Relaxed point defects in HgSi6O12 (Cmc21)

Each is one defect in a periodic cell, named by the atoms that it adds and removes. Nearby atoms may have rearranged, and its site needn't be the most stable one. Unless it was free, the lattice is the bulk crystal's, which may come from another functional.

One interstitial Si atom (Hg4O48Si25, charge -2), loosely relaxed in r2SCAN:
77
Lattice="0 0 -10.076 7.0134 -8.6576 0 -7.0134 -8.6576 0" pbc="T T T"
Hg -0.236 -1.313 -9.535
Si 0.035 -6.55 -8.855
Si 2.915 -13.573 -8.777
Si -2.764 -13.57 -8.662
Si 0.076 -12.534 -8.676
Si -2.842 -7.763 -8.73
Si 2.855 -7.732 -8.632
O -1.27 -7.473 -8.562
O -3.721 -6.459 -8.444
O 3.775 -6.425 -8.411
O -1.201 -13.447 -8.301
O 1.352 -13.43 -8.34
O 1.306 -7.431 -8.328
O 0.051 -11.19 -7.764
O -0.029 -5.27 -7.839
O 3.752 -12.658 -7.717
O -3.609 -12.601 -7.678
O -3.218 -8.937 -7.668
O 3.305 -8.89 -7.594
Hg -0.066 -0.699 -6.775
Si 0.032 -10.635 -6.251
Si 0.012 -4.735 -6.324
Si -2.865 -9.431 -6.179
Si -2.86 -3.668 -6.2
Si 2.904 -3.625 -6.18
Si 2.93 -9.453 -6.133
O 1.312 -3.8 -6.095
O -1.282 -9.734 -6.028
O 1.342 -9.74 -5.991
O -1.264 -3.798 -6.031
O 3.745 -10.805 -5.853
O -3.708 -10.762 -5.827
O 0.033 -5.973 -5.288
O 0.001 -11.893 -5.241
O -3.59 -4.664 -5.16
O -3.249 -8.266 -5.139
O 3.606 -4.643 -5.138
O 3.336 -8.337 -5.047
Hg -0.245 -1.221 -3.968
Si 0.027 -12.576 -3.775
Si 0.022 -6.533 -3.757
Si -2.878 -13.646 -3.646
Si 2.941 -13.604 -3.628
O -1.274 -13.511 -3.621
O 1.324 -13.496 -3.623
Si -2.852 -7.783 -3.648
Si 2.882 -7.823 -3.585
O -1.273 -7.485 -3.584
O 1.314 -7.485 -3.591
O -3.713 -6.484 -3.277
O 3.752 -6.502 -3.256
O 0.013 -11.396 -2.678
O 0.031 -5.334 -2.722
O -3.534 -12.61 -2.606
O 3.613 -12.58 -2.62
O -3.196 -8.993 -2.641
O 3.158 -8.994 -2.522
Si -0.669 -2.38 -1.741
Hg 0.022 -16.01 -1.328
Si -0.036 -10.805 -1.176
Si -0.018 -4.665 -1.184
Si -2.944 -9.528 -1.141
Si 2.991 -3.693 -1.074
Si -2.75 -3.547 -1.113
O -1.424 -10.027 -0.965
O 1.142 -9.735 -0.979
Si 2.752 -9.484 -1.03
O -3.941 -10.749 -0.83
O 1.582 -4.292 -0.726
O 3.497 -10.79 -0.551
O -1.593 -4.644 -0.534
O 0.213 -6.175 -0.305
O 3.073 -13.127 -0.207
O -2.926 -13.074 -0.107
O 0.042 -12.036 -0.133
O -3.209 -8.317 -0.122
O 3.088 -8.232 -0.059

One interstitial Si atom (Hg4O48Si25, charge -4), loosely relaxed in r2SCAN:
77
Lattice="0 0 -10.076 7.0134 -8.6576 0 -7.0134 -8.6576 0" pbc="T T T"
Si -0.08 -12.633 -8.884
Si 2.848 -13.613 -8.78
Si 2.806 -7.881 -8.771
Si 0.098 -6.487 -8.814
O 1.219 -13.541 -8.73
Si 4.04 -4.989 -8.674
Hg 0.055 -0.389 -8.658
Si -2.804 -7.685 -8.641
O 1.219 -7.662 -8.617
O -1.374 -13.513 -8.494
O -1.297 -7.203 -8.377
O 3.607 -6.516 -8.418
O -3.828 -6.489 -8.339
O -0.014 -11.338 -7.899
O 3.246 -9.01 -7.707
O 0.455 -5.342 -7.736
O -3.679 -12.637 -7.623
O 3.345 -12.596 -7.622
O -3.134 -8.904 -7.626
Si 0.044 -10.811 -6.37
O -1.402 -4.127 -6.404
Si 0.091 -4.713 -6.289
Si 2.974 -9.545 -6.212
Si -2.93 -3.685 -6.197
Si 2.803 -3.53 -6.16
O 1.446 -10.086 -6.1
O -1.168 -9.777 -6.122
Si -2.743 -9.405 -6.145
O 1.194 -3.51 -6.107
O 4.002 -10.746 -5.92
O -3.632 -10.716 -5.824
O -0.157 -12.065 -5.385
Hg -0.171 -16.618 -5.338
O 3.206 -8.346 -5.179
O 0.304 -5.864 -5.204
O 3.215 -13.127 -5.096
O -3.033 -8.233 -5.093
O 3.382 -4.591 -5.1
Si -0.117 -12.696 -3.887
O 1.109 -13.702 -3.776
Si 2.705 -7.845 -3.702
O 1.141 -7.629 -3.721
O -1.476 -13.51 -3.64
Si 2.749 -13.544 -3.572
Si -2.767 -7.643 -3.59
Si 0.072 -6.25 -3.571
Si 3.929 -4.992 -3.631
O -1.226 -7.319 -3.385
O 3.602 -6.532 -3.351
O -3.791 -6.432 -3.334
Hg -0.149 -1.662 -3.305
Si -1.269 -4.102 -3.14
O -0.052 -11.436 -2.86
O 3.151 -9.026 -2.685
O -3.644 -12.572 -2.572
O -3.168 -8.866 -2.588
O 2.849 -12.508 -2.364
O 1.022 -5.581 -2.4
Hg -0.184 -16.401 -1.596
Si 0.031 -10.863 -1.353
Si -0.012 -4.592 -1.273
Si -2.65 -3.743 -1.261
Si 2.952 -9.638 -1.206
O -1.17 -9.803 -1.13
Si -2.74 -9.422 -1.144
Si 2.85 -3.555 -1.077
O 1.399 -10.107 -1.027
O 3.977 -10.792 -0.864
O -3.619 -10.709 -0.758
O 1.299 -3.61 -0.793
O -0.217 -12.083 -0.317
O -1.23 -3.855 -0.293
O 3.177 -8.395 -0.167
O 0.102 -5.965 -0.215
O -2.989 -8.253 -0.059
O -3.592 -4.653 -0.135
O 3.653 -4.571 -0.091

One interstitial Si atom (Hg4O48Si25, charge +1, atomic moments summing to 0.4 μB), loosely relaxed in r2SCAN:
77
Lattice="0 0 -10.076 7.0134 -8.6576 0 -7.0134 -8.6576 0" pbc="T T T"
Si -0.047 -12.534 -8.802
Si 0.012 -6.511 -8.815
Si -2.909 -13.69 -8.67
Si 2.884 -13.594 -8.675
Si -2.876 -7.757 -8.671
Si 2.845 -7.832 -8.674
Hg 0.379 -16.429 -8.604
O 1.284 -13.415 -8.562
O -1.318 -7.374 -8.556
O -1.317 -13.488 -8.52
O 1.29 -7.433 -8.516
O 3.79 -6.572 -8.326
O -3.798 -6.477 -8.324
O -0.067 -11.263 -7.807
O 0.026 -5.229 -7.821
O -3.704 -12.711 -7.657
O 3.167 -9.04 -7.655
O 3.633 -12.609 -7.642
O -3.219 -8.946 -7.638
Si -0.052 -10.753 -6.273
Si -0.027 -4.746 -6.288
Si -2.907 -9.479 -6.151
Si 2.888 -3.672 -6.154
Si 2.824 -9.496 -6.147
Si -2.89 -3.624 -6.141
O 1.264 -9.876 -5.997
O -1.347 -9.843 -5.986
O -1.282 -3.765 -6.036
Hg 0.167 -16.5 -5.881
O -3.829 -10.775 -5.859
O 1.292 -3.869 -5.925
O 3.744 -10.765 -5.76
O -0.069 -12.044 -5.299
O -0.111 -6.026 -5.31
O 3.145 -8.265 -5.154
O -3.298 -8.318 -5.104
O -3.593 -4.671 -5.133
O 3.686 -4.619 -5.127
Hg 0.487 -2.014 -3.928
Si -0.025 -12.572 -3.774
Si -0.079 -6.552 -3.78
Si 2.795 -7.793 -3.652
Si -2.866 -13.655 -3.628
Si 2.906 -13.636 -3.633
Si 6.343 -8.459 -3.562
Si -2.938 -7.817 -3.614
O -1.258 -13.589 -3.526
O 1.321 -13.406 -3.519
O -1.372 -7.456 -3.487
O 1.228 -7.444 -3.524
O -3.83 -6.522 -3.267
O 3.68 -6.496 -3.278
O -0.112 -11.306 -2.775
O -0.058 -5.256 -2.804
O 3.688 -12.654 -2.621
O -3.532 -12.595 -2.607
O -3.286 -9.009 -2.583
O 3.133 -8.993 -2.634
Si -0.054 -10.758 -1.257
Si 0.011 -4.726 -1.274
Hg 0.247 -16.672 -1.245
Si -2.885 -9.477 -1.092
Si 2.835 -9.501 -1.135
O 1.324 -3.811 -1.102
Si -2.864 -3.625 -1.121
Si 2.926 -3.647 -1.115
O 1.287 -9.919 -0.993
O -1.308 -9.789 -0.986
O -1.269 -3.799 -0.979
O 3.795 -10.749 -0.8
O -3.746 -10.785 -0.708
O -0.101 -12.027 -0.254
O 0.053 -5.985 -0.265
O -3.237 -8.271 -0.08
O 3.16 -8.306 -0.104
O 3.615 -4.687 -0.092
O -3.628 -4.611 -0.094

One interstitial Si atom (Hg4O48Si25, charge +3, atomic moments summing to 0.6 μB), relaxed in r2SCAN:
77
Lattice="0 0 -10.076 7.0134 -8.6576 0 -7.0134 -8.6576 0" pbc="T T T"
Si -0.056 -6.529 -8.86
Si 0.044 -12.565 -8.805
Si -2.887 -13.646 -8.714
Si -2.883 -7.874 -8.679
Si 2.831 -7.781 -8.701
Si -4.113 -5.084 -8.652
O -1.279 -13.486 -8.635
O 1.276 -7.406 -8.637
O 1.297 -13.531 -8.493
O -1.343 -7.433 -8.534
O -3.88 -6.646 -8.326
O 3.783 -6.519 -8.335
Hg 0.034 -16.3 -8.205
O -0.01 -5.257 -7.858
O 0.01 -11.311 -7.795
O -3.604 -12.617 -7.702
O -3.183 -9.084 -7.652
O 3.139 -8.986 -7.675
O -3.307 -4.129 -7.639
Si 0.015 -10.789 -6.273
Si 0.041 -4.791 -6.322
Si 2.91 -9.576 -6.204
Si -2.863 -3.718 -6.151
Si 2.875 -3.613 -6.231
Si -2.812 -9.501 -6.145
O 1.286 -3.77 -6.096
O -1.238 -9.839 -5.987
O 3.919 -10.793 -5.928
O 1.383 -10.016 -5.927
O -1.297 -3.998 -5.9
O -3.689 -10.81 -5.751
Hg -0.3 -16.513 -5.49
O -0.094 -12.109 -5.297
O 0.234 -6.07 -5.347
O 3.598 -4.71 -5.214
O 3.252 -13.221 -5.108
O 3.285 -8.388 -5.144
O -3.168 -8.287 -5.146
Hg -0.082 -1.749 -4.121
Si 0.06 -12.592 -3.791
Si 0.109 -6.528 -3.806
Si 2.934 -7.939 -3.658
Si -2.743 -7.809 -3.663
Si 4.003 -4.963 -3.721
Si 2.867 -13.681 -3.621
O -1.154 -7.492 -3.583
O -1.302 -13.656 -3.517
O 1.209 -13.687 -3.538
O 1.508 -7.292 -3.427
O 4.097 -6.645 -3.414
Si -1.099 -15.431 -3.291
O -3.627 -6.503 -3.292
O -0.058 -11.404 -2.752
O 0.02 -5.237 -2.843
O 3.396 -12.599 -2.559
O -3.095 -9 -2.641
O 3.378 -9.021 -2.578
O 3.267 -4.129 -2.629
Si -0.073 -4.738 -1.303
Si 0.028 -10.773 -1.243
O 1.301 -9.8 -1.147
Si -2.844 -9.524 -1.141
Si 2.884 -9.513 -1.095
O -1.374 -3.812 -1.142
Si -2.973 -3.681 -1.094
Si 2.812 -3.673 -1.107
O 1.23 -3.833 -0.988
O -3.784 -10.811 -0.887
O -1.299 -9.942 -0.937
Hg -0.496 -15.971 -0.815
O 3.697 -10.821 -0.662
O -0.122 -6.007 -0.312
O 0.157 -12.039 -0.25
O -3.229 -8.366 -0.097
O 3.236 -8.283 -0.112
O -3.629 -4.742 -0.072
O 3.623 -4.682 -0.144

One interstitial Si atom (Hg4O48Si25, charge -1, atomic moments summing to 0.4 μB), loosely relaxed in r2SCAN:
77
Lattice="0 0 -10.076 7.0134 -8.6576 0 -7.0134 -8.6576 0" pbc="T T T"
Hg -0.215 -1.292 -9.677
Si 0.006 -6.566 -8.835
Si -2.748 -13.573 -8.655
Si 2.934 -13.604 -8.739
Si 0.089 -12.536 -8.685
Si -2.85 -7.802 -8.695
Si 2.864 -7.73 -8.637
O -1.272 -7.52 -8.543
O 1.372 -13.427 -8.351
O 1.314 -7.405 -8.362
O -3.707 -6.483 -8.396
O 3.789 -6.43 -8.42
O -1.178 -13.467 -8.328
O 0.055 -11.198 -7.768
O -0.078 -5.281 -7.831
O -3.571 -12.603 -7.656
O -3.238 -4.006 -7.712
O -3.239 -8.974 -7.643
O 3.3 -8.889 -7.596
Hg -0.018 -0.655 -6.914
Si 0.033 -10.65 -6.253
Si 0.004 -4.737 -6.318
Si -2.867 -9.458 -6.153
Si -2.855 -3.66 -6.19
Si 2.909 -3.641 -6.167
Si 2.922 -9.45 -6.134
O 1.312 -3.809 -6.123
O -1.286 -9.76 -6.018
O 1.338 -9.744 -5.993
O -1.258 -3.784 -6.007
O 3.756 -10.794 -5.855
O -3.72 -10.78 -5.787
O 0.029 -5.969 -5.275
O 0.015 -11.912 -5.246
O -3.601 -4.652 -5.155
O -3.244 -8.281 -5.124
O 3.586 -4.667 -5.118
O 3.333 -8.335 -5.048
Hg -0.194 -1.156 -4.083
Si 0.015 -12.56 -3.766
Si 0.022 -6.537 -3.753
Si -2.893 -13.655 -3.626
Si 2.927 -13.614 -3.634
O -1.292 -13.485 -3.591
O 1.317 -13.479 -3.585
Si -2.854 -7.788 -3.636
Si 2.885 -7.828 -3.582
O -1.279 -7.471 -3.558
O 1.318 -7.474 -3.573
O -3.727 -6.49 -3.28
O 3.767 -6.52 -3.236
O 0.002 -11.365 -2.685
O 0.03 -5.328 -2.711
O -3.596 -12.641 -2.589
O 3.635 -12.605 -2.616
O -3.199 -8.988 -2.618
O 3.153 -9.013 -2.528
Si -0.652 -2.355 -1.885
Hg 0.069 -15.932 -1.462
Si -0.048 -10.801 -1.172
Si 0.033 -4.697 -1.183
Si -2.958 -9.533 -1.122
Si 2.977 -3.69 -1.056
Si -2.835 -3.557 -1.105
O 1.132 -9.728 -0.969
Si 2.737 -9.482 -1.036
O -1.445 -10.048 -0.933
O -3.976 -10.746 -0.829
O 1.559 -4.282 -0.662
O 3.478 -10.81 -0.563
O -1.486 -4.365 -0.535
O 0.096 -6.164 -0.296
O 3.15 -13.213 -0.189
O -2.942 -13.068 -0.096
O 0.073 -12.044 -0.147
O -3.229 -8.329 -0.093
O 3.105 -8.251 -0.059

One interstitial Si atom (Hg4O48Si25, charge -3, atomic moments summing to 0.4 μB), loosely relaxed in r2SCAN:
77
Lattice="0 0 -10.076 7.0134 -8.6576 0 -7.0134 -8.6576 0" pbc="T T T"
Si -0.102 -6.441 -8.862
Si 0.18 -12.528 -8.782
Si 2.808 -7.65 -8.781
Si -2.645 -13.545 -8.741
Si -3.904 -4.968 -8.686
Hg -0.586 -1.193 -8.724
Si -2.858 -7.841 -8.643
O 3.807 -6.389 -8.626
O -1.052 -13.527 -8.454
O 1.537 -13.296 -8.453
O -1.281 -7.518 -8.521
O 1.288 -7.203 -8.512
O -3.738 -6.543 -8.308
O 0.03 -11.204 -7.846
O -0.211 -5.213 -7.806
O 3.186 -8.763 -7.673
O -3.37 -12.618 -7.626
O -3.196 -9.02 -7.586
O -3.087 -4.106 -7.594
Si 0.057 -10.684 -6.316
Si 0.068 -4.67 -6.323
O 1.374 -3.716 -6.316
Si -4.041 -12.304 -6.197
Si 2.963 -9.418 -6.227
Si -2.795 -9.46 -6.093
Si -2.75 -3.596 -6.118
O 3.899 -10.695 -6.007
O 1.413 -9.866 -6.048
O -1.193 -9.713 -6.032
Hg -6.659 -9.029 -5.98
O -1.174 -3.771 -5.832
O -3.56 -10.837 -5.713
O -0.051 -11.962 -5.342
O 0.264 -5.934 -5.34
O -3.139 -8.27 -5.075
O 3.341 -8.325 -5.112
O 3.441 -4.764 -5.132
O -3.598 -4.46 -5.065
Si -0.077 -12.659 -3.879
O -1.358 -13.623 -3.775
Si 0.177 -6.491 -3.807
O 1.213 -13.579 -3.734
O 1.272 -7.682 -3.681
Si 4.053 -5.072 -3.665
Si 2.835 -13.524 -3.602
Si 2.862 -7.916 -3.622
Si -2.791 -7.642 -3.618
O -1.242 -7.232 -3.605
O -3.756 -6.403 -3.322
O 3.654 -6.565 -3.217
Hg -0.483 -1.079 -3.233
O -0.175 -11.48 -2.778
O 0.567 -5.339 -2.793
O -3.486 -12.63 -2.626
O 3.169 -9.105 -2.586
O -3.074 -8.833 -2.57
O 3.152 -12.414 -2.513
O -1.691 -4.784 -1.944
Si -0.067 -4.658 -1.362
Si -0.108 -10.847 -1.291
O 1.009 -9.701 -1.207
Si -2.74 -3.618 -1.219
Si 2.644 -9.578 -1.11
Si -2.986 -9.536 -1.131
Si 2.975 -3.702 -1.112
O -4.058 -10.727 -0.993
Hg -0.339 -16.243 -0.917
O -1.508 -10.144 -0.927
Si -0.732 -2.452 -0.945
O 1.65 -4.45 -0.745
O 3.239 -10.923 -0.555
O -0.24 -5.969 -0.281
O 0.155 -12.044 -0.24
O 2.956 -8.285 -0.162
O -2.853 -12.886 -0.11
O -3.377 -4.7 -0.065
O -3.255 -8.407 -0.019

One interstitial O atom (Hg4O49Si24, charge +2), loosely relaxed in r2SCAN:
77
Lattice="0 0 -10.076 7.0134 -8.6576 0 -7.0134 -8.6576 0" pbc="T T T"
Hg -0.745 -1.375 -9.59
Si -2.921 -13.581 -8.681
Si 0.043 -12.575 -8.733
Si 0.031 -6.536 -8.75
Si 2.875 -13.68 -8.585
Si -2.816 -7.836 -8.609
Si 2.901 -7.808 -8.614
O -1.321 -13.442 -8.521
O -1.249 -7.463 -8.484
O 1.366 -7.406 -8.468
O 1.273 -13.557 -8.388
O -3.721 -6.543 -8.283
O 3.864 -6.509 -8.256
O 0.014 -11.291 -7.76
O 0.034 -5.246 -7.778
O -3.686 -12.643 -7.634
O 3.637 -12.648 -7.6
O -3.174 -9.021 -7.579
O 3.33 -8.961 -7.569
Hg 5.515 -6.854 -6.566
Si 0.032 -10.742 -6.237
Si 0.012 -4.742 -6.239
Si -2.842 -9.505 -6.078
Si 2.894 -9.497 -6.093
Si -2.863 -3.66 -6.103
Si 2.905 -3.662 -6.1
O 1.324 -9.803 -6.026
O -1.261 -3.78 -6.029
O -1.277 -9.871 -5.933
O 1.325 -3.864 -5.93
O -3.73 -10.808 -5.74
O 3.783 -10.786 -5.748
O -0.038 -6.026 -5.263
O 0.103 -12.02 -5.245
O -3.216 -8.311 -5.063
O 3.257 -8.299 -5.067
O -3.564 -4.674 -5.07
O 3.718 -4.71 -5.149
Hg 0.06 -16.417 -4.716
Si 0.092 -12.575 -3.73
Si -0.006 -6.565 -3.742
Si -2.837 -13.652 -3.614
Si -2.81 -7.853 -3.57
Si 2.909 -7.782 -3.572
Si -4.066 -5.025 -3.579
O 1.331 -13.595 -3.526
O -1.248 -13.441 -3.484
O -1.217 -7.58 -3.491
O -5.709 -8.621 -3.377
O 1.375 -7.338 -3.444
O 3.897 -6.543 -3.259
O -3.603 -6.505 -3.172
O 0.157 -11.336 -2.699
O -0.125 -5.292 -2.742
O -3.646 -12.673 -2.619
O 3.584 -12.603 -2.55
O -3.109 -9.052 -2.54
O 3.228 -8.984 -2.541
Hg -6.491 -9.14 -1.624
Si 0.077 -10.819 -1.173
Si -0.041 -4.776 -1.224
Si 2.884 -9.484 -1.052
Si 2.844 -3.661 -1.136
Si -2.809 -9.552 -1.049
O 1.237 -3.794 -1.041
Si -2.944 -3.672 -1.046
O -1.277 -10.009 -0.882
O 1.333 -9.851 -0.872
O -1.34 -3.864 -0.875
O -3.814 -10.795 -0.75
O 3.828 -10.758 -0.684
O 0.132 -12.105 -0.192
O 0.055 -6.023 -0.207
O 3.554 -4.687 -0.092
O -3.156 -8.359 -0.022
O 3.286 -8.297 -0.02
O -3.739 -4.624 -0.026

One interstitial O atom (Hg4O49Si24, charge +4), loosely relaxed in r2SCAN:
77
Lattice="0 0 -10.076 7.0134 -8.6576 0 -7.0134 -8.6576 0" pbc="T T T"
Hg -0.413 -15.483 -9.773
Si 0.071 -12.514 -8.856
Si -0.009 -6.569 -8.811
Si -2.835 -13.646 -8.715
O -1.169 -13.628 -8.69
Si 2.966 -13.635 -8.715
O 1.346 -13.491 -8.681
Si -2.848 -7.807 -8.651
Si 2.883 -7.797 -8.677
O -1.269 -7.528 -8.529
O 1.339 -7.406 -8.534
O -3.694 -6.481 -8.274
O 3.828 -6.511 -8.348
O -0.045 -11.366 -7.759
O -0.046 -5.297 -7.801
O 3.624 -12.565 -7.672
O -3.425 -12.584 -7.645
O -3.215 -9.007 -7.613
O 3.23 -8.987 -7.627
Si 0.032 -4.802 -6.283
Si 0.009 -10.843 -6.23
Si -2.864 -3.704 -6.18
Si 2.968 -3.732 -6.177
Si -2.809 -9.462 -6.14
Si 2.865 -9.466 -6.149
O 1.363 -3.871 -6.069
O 1.369 -9.999 -5.997
O -1.29 -9.916 -5.968
O -1.259 -3.837 -5.969
O -3.816 -10.775 -5.707
O 3.924 -10.737 -5.728
O -0.019 -12.115 -5.252
O 0.055 -6.044 -5.265
O -3.26 -8.352 -5.065
O 3.262 -8.332 -5.08
O 3.735 -4.657 -5.13
O -3.686 -4.593 -5.143
Hg 5.352 -10.336 -4.163
Hg -5.229 -10.33 -4.145
Si 0.007 -12.561 -3.698
Si 0.024 -6.582 -3.734
Si -2.85 -13.642 -3.598
Si 2.915 -13.59 -3.609
Si -2.854 -7.769 -3.599
Si 2.877 -7.798 -3.593
O -1.285 -7.489 -3.491
O 1.307 -7.521 -3.459
O -1.264 -13.511 -3.392
O 1.34 -13.408 -3.383
O -3.724 -6.462 -3.281
O 3.745 -6.495 -3.24
O 0.052 -1.428 -3.039
O -0.048 -11.228 -2.789
O 0.026 -5.285 -2.771
O -3.651 -12.567 -2.67
O 3.761 -12.559 -2.672
O -3.319 -8.971 -2.595
O 3.35 -9.014 -2.608
Hg 6.968 -8.705 -1.399
Si -0.009 -10.661 -1.283
Si 0.028 -4.752 -1.242
Si -2.883 -9.453 -1.089
Si 2.901 -9.49 -1.105
Si -2.81 -3.627 -1.125
Si 2.919 -3.633 -1.126
O -1.308 -9.752 -1.005
O 1.329 -9.8 -1.034
O 1.348 -3.874 -0.969
O -1.213 -3.743 -1.024
O 3.813 -10.766 -0.753
O -3.791 -10.749 -0.78
O -0.016 -11.932 -0.264
O -0.05 -6.018 -0.248
O -3.268 -13.269 -0.133
O -3.273 -8.278 -0.059
O 3.27 -8.291 -0.087
O -3.535 -4.671 -0.132

One interstitial O atom (Hg4O49Si24, charge -2), loosely relaxed in r2SCAN:
77
Lattice="0 0 -10.076 7.0134 -8.6576 0 -7.0134 -8.6576 0" pbc="T T T"
Si 0.013 -12.599 -8.797
Si 0.006 -6.499 -8.812
Hg 0.198 -0.754 -8.799
Si -2.897 -13.671 -8.656
Si 2.913 -13.606 -8.682
Si -2.829 -7.796 -8.676
Si 2.864 -7.821 -8.682
O -1.254 -7.463 -8.552
O -1.311 -13.464 -8.499
O 1.304 -13.525 -8.547
O 1.328 -7.371 -8.53
O 3.828 -6.57 -8.363
O -3.674 -6.464 -8.337
O 0.06 -11.332 -7.799
O -0.044 -5.218 -7.833
O 3.621 -12.553 -7.685
O -3.703 -12.729 -7.626
O -3.185 -8.974 -7.641
O 3.16 -9.005 -7.637
Si -0.002 -10.832 -6.258
Si -0.071 -4.786 -6.263
Si 4.067 -12.28 -6.142
Si -2.893 -9.505 -6.134
Si 2.815 -9.465 -6.123
Si 2.849 -3.663 -6.128
Hg 0.281 -16.214 -5.962
O -1.367 -10.025 -6.038
O 1.257 -9.866 -6.004
O 1.274 -3.93 -5.954
O -1.343 -3.819 -6.018
O -3.894 -10.755 -5.886
O 3.766 -10.722 -5.786
O -0.105 -6.11 -5.376
O 0.069 -12.103 -5.277
O 3.191 -13.247 -5.226
O -3.282 -13.208 -5.108
O -3.168 -8.33 -5.113
O 3.078 -8.221 -5.141
O -2.221 -6.063 -4.002
Si -0.417 -6.53 -3.793
Si 0.149 -12.648 -3.743
Si 2.671 -7.659 -3.663
Si -3.864 -5.235 -3.687
Si -2.785 -13.643 -3.629
Si -2.811 -7.692 -3.622
O -1.176 -13.584 -3.538
O 1.185 -7.158 -3.54
O 1.494 -13.406 -3.434
Hg 0.429 -0.965 -3.414
O -1.144 -7.949 -3.344
O 3.747 -6.485 -3.316
O -4.208 -6.797 -3.23
O -0.035 -11.351 -2.764
O -0.179 -5.237 -2.777
O -3.448 -12.605 -2.575
O -3.254 -9.002 -2.616
O 2.995 -8.89 -2.65
O -3.212 -4.129 -2.638
Si -0.046 -10.808 -1.253
Si -0.028 -4.724 -1.284
Hg 0.555 -15.852 -1.245
Si -2.896 -9.484 -1.151
Si 2.79 -9.485 -1.179
Si -2.858 -3.646 -1.17
O 1.334 -3.873 -1.106
Si 2.92 -3.638 -1.128
O 3.758 -10.75 -0.958
O -1.353 -9.939 -0.938
O 1.251 -9.905 -0.939
O -1.268 -3.766 -0.871
O -3.82 -10.76 -0.738
O 0.015 -5.985 -0.26
O -0.015 -12.083 -0.245
O -3.186 -8.291 -0.087
O 3.172 -8.347 -0.094
O -3.664 -4.568 -0.105
O 3.628 -4.64 -0.068

One interstitial O atom (Hg4O49Si24, charge +1, atomic moments summing to 0.7 μB), loosely relaxed in r2SCAN:
77
Lattice="0 0 -10.076 7.0134 -8.6576 0 -7.0134 -8.6576 0" pbc="T T T"
Hg -0.554 -16.612 -10.063
O 3.28 -8.285 -10.06
O -3.72 -4.611 -10.069
O 3.556 -4.616 -10.072
Si -0.027 -12.551 -8.72
Si 0.05 -6.521 -8.73
Si -2.923 -13.615 -8.594
Si 2.854 -13.635 -8.564
Si -2.856 -7.762 -8.595
Si 2.861 -7.807 -8.572
O -1.308 -13.521 -8.541
O 1.279 -7.533 -8.47
O 1.256 -13.474 -8.389
O -1.32 -7.31 -8.45
O -3.841 -6.527 -8.253
O 3.719 -6.484 -8.219
O -0.1 -11.29 -7.719
O 0.164 -5.253 -7.739
O 3.631 -12.651 -7.553
O -3.171 -8.96 -7.563
O -3.56 -12.584 -7.543
O 3.269 -8.98 -7.546
Hg -0.144 -16.337 -7.351
Si -0.004 -10.741 -6.2
Si 0.097 -4.708 -6.22
Si 2.921 -9.517 -6.063
Si -2.799 -9.425 -6.064
Si -2.835 -3.655 -6.071
Si -4.066 -12.25 -6.047
O 1.379 -9.964 -5.963
O -1.245 -3.855 -6.005
O 1.344 -3.717 -5.982
O -1.219 -9.72 -5.929
O 3.884 -10.764 -5.729
O -3.666 -10.732 -5.698
Hg 0.384 -0.589 -5.299
O -0.104 -12.006 -5.2
O 0.145 -5.968 -5.211
O 3.224 -8.32 -5.028
O -3.205 -8.238 -5.049
O -3.581 -4.634 -5.029
O 3.65 -4.631 -5.033
Si -0.014 -12.543 -3.679
Si 0.06 -6.507 -3.691
O 0.626 -1.879 -3.714
Si 2.878 -13.627 -3.553
Si -2.838 -7.751 -3.554
Si -2.902 -13.629 -3.525
O 1.276 -13.49 -3.511
Si 2.883 -7.808 -3.537
O -1.281 -7.358 -3.458
O -1.313 -13.434 -3.351
O 1.315 -7.47 -3.39
O -3.771 -6.492 -3.174
O 3.785 -6.516 -3.203
O 0.078 -11.277 -2.678
O 0.077 -5.24 -2.692
O -3.687 -12.649 -2.516
O 3.556 -12.602 -2.506
O -3.149 -8.96 -2.535
O 3.262 -8.987 -2.502
Hg 0.037 -0.8 -2.055
Si 0.047 -10.744 -1.155
Si 0.019 -4.717 -1.171
Si -2.82 -9.465 -1.041
Si 2.909 -9.483 -1.011
Si -2.922 -3.65 -1.016
Si 2.848 -3.595 -1.033
O -1.261 -9.848 -0.895
O 1.348 -9.842 -0.861
O -1.34 -3.899 -0.906
O 1.244 -3.7 -0.898
O 3.835 -10.755 -0.658
O -3.753 -10.733 -0.701
O 0.038 -12.025 -0.165
O 0.105 -5.991 -0.178
O -3.17 -8.272 -0.014
